Relaxed structures: P-31m PbSb2O6(10-11) on R-3c Al2O3(01-12)

2 cells of PbSb2O6(10-11) on 3 of Al2O3(01-12), with [1-210] along [01-1-1]; the film is strained by +0.9% and −3.7% in the plane and +1.9% along its normal. The learned potential PET-MAD placed the film on the substrate, for up to three pairs of terminations. DFT then relaxed up to 6 Å on each side of the interface, with the rest of the substrate held and the rest of the film rigid, and the same atoms of each slab alone.

The interface (60 Al, 162 O, 12 Pb and 24 Sb atoms), relaxed in r2SCAN+rVV10:
258
Lattice="0 5.1145 0 -14.2472 0 0 0 0 50.4" pbc="T T F"
O -11.106 1.017 6.535
O -6.357 1.017 6.535
O -1.608 1.017 6.535
O -10.264 3.575 6.537
O -5.515 3.575 6.537
O -0.766 3.575 6.537
Al -9.633 0.123 6.944
Al -4.884 0.123 6.944
Al -0.135 0.123 6.944
Al -11.737 2.68 6.944
Al -6.988 2.68 6.944
Al -2.239 2.68 6.944
O -13.317 1.597 7.45
O -8.568 1.597 7.45
O -3.819 1.597 7.45
O -12.803 4.154 7.45
O -8.053 4.154 7.45
O -3.304 4.154 7.45
Al -11.89 0.474 8.225
Al -7.141 0.474 8.225
Al -2.392 0.474 8.225
Al -14.229 3.032 8.226
Al -9.48 3.032 8.226
Al -4.731 3.032 8.226
O -11.137 2.291 8.674
O -6.388 2.291 8.674
O -1.639 2.291 8.674
O -10.233 4.849 8.675
O -5.484 4.849 8.675
O -0.735 4.849 8.675
O -12.609 0.562 9.951
O -7.86 0.562 9.951
O -3.111 0.562 9.951
O -13.511 3.118 9.951
O -8.762 3.118 9.951
O -4.013 3.118 9.951
Al -11.872 2.348 10.337
Al -7.122 2.348 10.337
Al -2.373 2.348 10.337
Al -9.499 4.905 10.338
Al -4.75 4.905 10.338
Al -0.001 4.905 10.338
O -10.418 1.233 11.045
O -5.669 1.233 11.045
O -0.92 1.233 11.045
O -10.953 3.791 11.045
O -6.203 3.791 11.045
O -1.454 3.791 11.045
Al -11.873 0.119 11.753
Al -7.124 0.119 11.753
Al -2.374 0.119 11.753
Al -9.498 2.676 11.753
Al -4.749 2.676 11.753
Al 0 2.676 11.753
O -12.6 1.909 12.108
O -7.851 1.909 12.108
O -3.102 1.909 12.108
O -13.52 4.466 12.108
O -8.771 4.466 12.108
O -4.022 4.466 12.108
O -11.145 0.206 13.453
O -6.396 0.206 13.453
O -1.647 0.206 13.453
O -10.225 2.763 13.453
O -5.476 2.763 13.453
O -0.727 2.763 13.453
Al -11.873 1.996 13.809
Al -7.124 1.996 13.809
Al -2.374 1.996 13.809
Al -9.498 4.553 13.809
Al -4.749 4.553 13.809
Al 0 4.553 13.809
O -13.327 0.881 14.517
O -8.578 0.881 14.517
O -3.829 0.881 14.517
O -12.793 3.438 14.517
O -8.044 3.438 14.517
O -3.295 3.438 14.517
Al -9.498 2.323 15.225
Al -4.749 2.323 15.225
Al 0 2.323 15.225
Al -11.873 4.881 15.225
Al -7.124 4.881 15.225
Al -2.374 4.881 15.225
O -11.145 1.556 15.58
O -6.396 1.556 15.58
O -1.647 1.556 15.58
O -10.225 4.114 15.58
O -5.476 4.114 15.58
O -0.727 4.114 15.58
O -13.52 2.411 16.925
O -8.771 2.411 16.925
O -4.022 2.411 16.925
O -12.6 4.968 16.925
O -7.851 4.968 16.925
O -3.102 4.968 16.925
Al -11.873 1.643 17.28
Al -7.124 1.643 17.28
Al -2.374 1.643 17.28
Al -9.498 4.201 17.28
Al -4.749 4.201 17.28
Al 0 4.201 17.28
O -10.422 0.525 17.969
O -5.663 0.53 17.985
O -0.922 0.529 17.992
O -10.954 3.085 17.967
O -6.2 3.088 17.992
O -1.454 3.082 17.985
Al -9.502 1.965 18.669
Al -4.752 1.975 18.718
Al -0.001 1.969 18.71
Al -11.861 4.526 18.696
Al -7.133 4.528 18.69
Al -2.369 4.526 18.698
O -7.857 1.197 19.04
O -12.615 1.19 19.074
O -3.099 1.21 19.085
O -13.5 3.745 19.059
O -8.776 3.762 19.052
O -4.017 3.767 19.092
O -10.248 2.01 20.318
O -5.452 2.039 20.407
O -0.729 2.079 20.433
O -11.151 4.575 20.384
O -6.422 4.646 20.385
O -1.601 4.571 20.354
Al -7.097 1.267 20.728
Al -11.895 1.261 20.801
Al -2.404 1.35 20.789
Al -14.154 3.824 20.771
Al -9.511 3.82 20.762
Al -4.798 3.888 20.797
O -8.045 2.662 21.411
O -8.561 0.125 21.535
O -13.314 0.156 21.527
O -3.864 0.21 21.556
O -12.811 2.692 21.56
O -3.271 2.785 21.611
Al -9.554 1.614 22.01
Al -2.281 4.266 22.016
Al -0.092 1.559 22.215
Al -7.149 4.111 22.197
Al -11.727 4.178 22.236
Al -4.753 1.744 22.3
O -1.719 0.805 22.422
O -5.519 3.432 22.428
O -11.06 0.796 22.489
O -10.19 3.269 22.471
O -6.44 0.834 22.609
O -0.68 3.45 22.635
O -7.641 3.346 23.866
O -12.275 4.011 23.939
O -14.147 1.008 24.018
O -4.737 1.806 24.205
Sb -6.674 1.63 24.474
Sb -14.077 4.169 24.495
O -8.49 0.772 24.594
Pb -11.26 1.892 24.852
O -1.569 3.312 24.985
Pb -4.048 4.178 25.1
O -6.226 0.02 25.552
Sb -7.996 4.237 25.619
Sb -0.787 1.691 25.825
O -13.406 2.74 25.778
O -9.842 3.601 25.993
O -2.633 0.979 26.089
O -6.977 2.614 26.189
O -14.174 0.018 26.259
O -11.061 0.746 27.379
O -3.912 3.285 27.36
O -8.23 4.863 27.494
O -1.076 2.244 27.693
Sb -10.073 4.244 27.906
Sb -2.932 1.652 27.957
O -4.667 0.72 28.21
O -11.788 3.296 28.244
Pb -7.061 1.672 28.551
Pb -14.127 4.211 28.584
O -9.38 2.629 28.821
O -2.269 0.044 28.887
Sb -11.114 1.676 29.148
Sb -3.99 4.234 29.148
O -12.955 1.054 29.594
O -5.832 3.611 29.594
O -10.112 0.062 29.69
O -2.988 2.619 29.69
O -6.98 0.737 30.942
O -14.104 3.294 30.942
O -11.262 2.303 31.038
O -4.138 4.86 31.038
Sb -13.102 1.679 31.483
Sb -5.979 4.236 31.483
O -0.586 0.736 31.799
O -7.71 3.293 31.799
Pb -2.938 1.678 32.092
Pb -10.061 4.235 32.092
O -12.412 0.064 32.392
O -5.288 2.622 32.392
Sb -7.019 1.676 32.704
Sb -14.143 4.234 32.704
O -8.86 1.054 33.149
O -1.737 3.611 33.149
O -6.017 0.062 33.246
O -13.141 2.619 33.246
O -2.886 0.737 34.497
O -10.009 3.294 34.497
O -7.167 2.303 34.593
O -0.044 4.86 34.593
Sb -9.008 1.679 35.038
Sb -1.884 4.236 35.038
O -10.739 0.736 35.355
O -3.615 3.293 35.355
Pb -13.09 1.678 35.648
Pb -5.967 4.235 35.648
O -8.317 0.064 35.947
O -1.194 2.622 35.947
Sb -2.925 1.676 36.259
Sb -10.048 4.234 36.259
O -4.766 1.054 36.705
O -11.889 3.611 36.705
O -1.923 0.062 36.801
O -9.046 2.619 36.801
O -13.038 0.737 38.053
O -3.073 2.303 38.149
O -5.915 3.294 38.053
O -10.196 4.86 38.149
Sb -4.913 1.679 38.593
Sb -12.037 4.236 38.593
O -6.644 0.736 38.91
O -13.768 3.293 38.91
Pb -8.972 1.728 39.144
Pb -1.848 4.285 39.144
O -4.231 0.059 39.499
O -11.355 2.616 39.499
Sb -13.089 1.687 39.835
Sb -5.965 4.244 39.835
O -0.669 1.053 40.274
O -7.792 3.61 40.274
O -12.098 0.056 40.397
O -4.974 2.613 40.397
O -8.985 0.792 41.411
O -1.861 3.349 41.411
O -13.253 2.348 41.715
O -6.129 4.905 41.715
Sb -0.872 1.771 42.14
Sb -7.995 4.328 42.14
O -2.679 0.881 42.3
O -9.802 3.439 42.3
Pb -4.881 1.899 42.779
Pb -12.004 4.456 42.779
O -0.363 0.138 43.117
Sb -9.231 1.719 43.126
O -7.486 2.695 43.117
Sb -2.108 4.276 43.126
O -10.947 1.304 43.742
O -3.823 3.861 43.742
O -8.196 0.199 43.828
O -1.073 2.756 43.828

The strained slab of P-31m PbSb2O6(10-11) alone (72 O, 12 Pb and 24 Sb atoms), relaxed in r2SCAN+rVV10:
108
Lattice="0 5.1145 0 -14.2472 0 0 0 0 33.6" pbc="T T F"
O -0.7 0.6 6.872
O -7.824 3.157 6.872
O -5.081 2.081 6.983
O -12.205 4.639 6.983
O -8.534 0.667 7.579
Sb -6.793 1.643 7.579
O -1.41 3.225 7.58
Sb -13.916 4.201 7.579
Pb -11.144 1.456 7.925
Pb -4.021 4.013 7.924
O -13.341 2.479 8.392
O -6.218 5.036 8.391
Sb -0.901 1.593 8.549
Sb -8.025 4.15 8.549
O -2.764 1.018 8.969
O -9.888 3.575 8.969
O -14.163 0.013 9.285
O -7.039 2.571 9.285
O -11.048 0.746 10.282
O -3.924 3.303 10.282
O -1.109 2.307 10.41
O -8.232 4.864 10.41
Sb -2.933 1.673 10.845
Sb -10.057 4.23 10.845
O -4.665 0.745 11.172
O -11.789 3.302 11.172
Pb -7.056 1.632 11.543
Pb -14.18 4.189 11.543
O -2.259 0.067 11.777
O -9.382 2.624 11.777
Sb -11.112 1.684 12.075
Sb -3.989 4.242 12.075
O -12.953 1.062 12.52
O -5.83 3.619 12.52
O -10.11 0.07 12.617
O -2.987 2.627 12.617
O -6.979 0.745 13.869
O -14.102 3.302 13.869
O -11.26 2.311 13.964
O -4.137 4.868 13.964
Sb -13.101 1.687 14.409
Sb -5.977 4.244 14.409
O -0.584 0.744 14.726
O -7.708 3.301 14.726
Pb -2.936 1.686 15.019
Pb -10.06 4.243 15.019
O -12.41 0.072 15.319
O -5.287 2.63 15.319
Sb -7.018 1.684 15.63
Sb -14.141 4.242 15.63
O -8.859 1.062 16.076
O -1.735 3.619 16.076
O -6.016 0.07 16.172
O -13.139 2.627 16.172
O -2.884 0.745 17.424
O -10.008 3.302 17.424
O -7.166 2.311 17.52
O -0.042 4.868 17.52
Sb -9.006 1.687 17.965
Sb -1.882 4.244 17.965
O -10.737 0.744 18.282
O -3.613 3.301 18.282
Pb -13.089 1.686 18.574
Pb -5.965 4.243 18.574
O -8.316 0.072 18.874
O -1.192 2.63 18.874
Sb -2.923 1.684 19.186
Sb -10.046 4.242 19.186
O -4.764 1.062 19.631
O -11.888 3.619 19.631
O -1.921 0.07 19.728
O -9.045 2.627 19.728
O -13.037 0.745 20.98
O -5.913 3.302 20.98
O -3.071 2.311 21.075
O -10.194 4.868 21.075
Sb -4.911 1.687 21.52
Sb -12.035 4.244 21.52
O -6.642 0.744 21.837
O -13.766 3.301 21.837
Pb -8.97 1.736 22.07
Pb -1.847 4.293 22.07
O -4.229 0.067 22.426
O -11.353 2.624 22.426
Sb -13.087 1.695 22.762
Sb -5.963 4.252 22.762
O -0.667 1.061 23.201
O -7.791 3.618 23.201
O -12.096 0.064 23.323
O -4.972 2.621 23.323
O -8.983 0.8 24.338
O -1.859 3.357 24.338
O -13.251 2.356 24.642
O -6.128 4.913 24.642
Sb -0.87 1.779 25.067
Sb -7.993 4.336 25.067
O -2.677 0.89 25.226
O -9.801 3.447 25.226
Pb -4.879 1.907 25.706
Pb -12.003 4.464 25.706
O -0.361 0.146 26.044
O -7.485 2.703 26.044
Sb -9.229 1.727 26.053
Sb -2.106 4.284 26.053
O -10.945 1.312 26.669
O -3.821 3.869 26.669
O -8.194 0.207 26.755
O -1.071 2.764 26.755
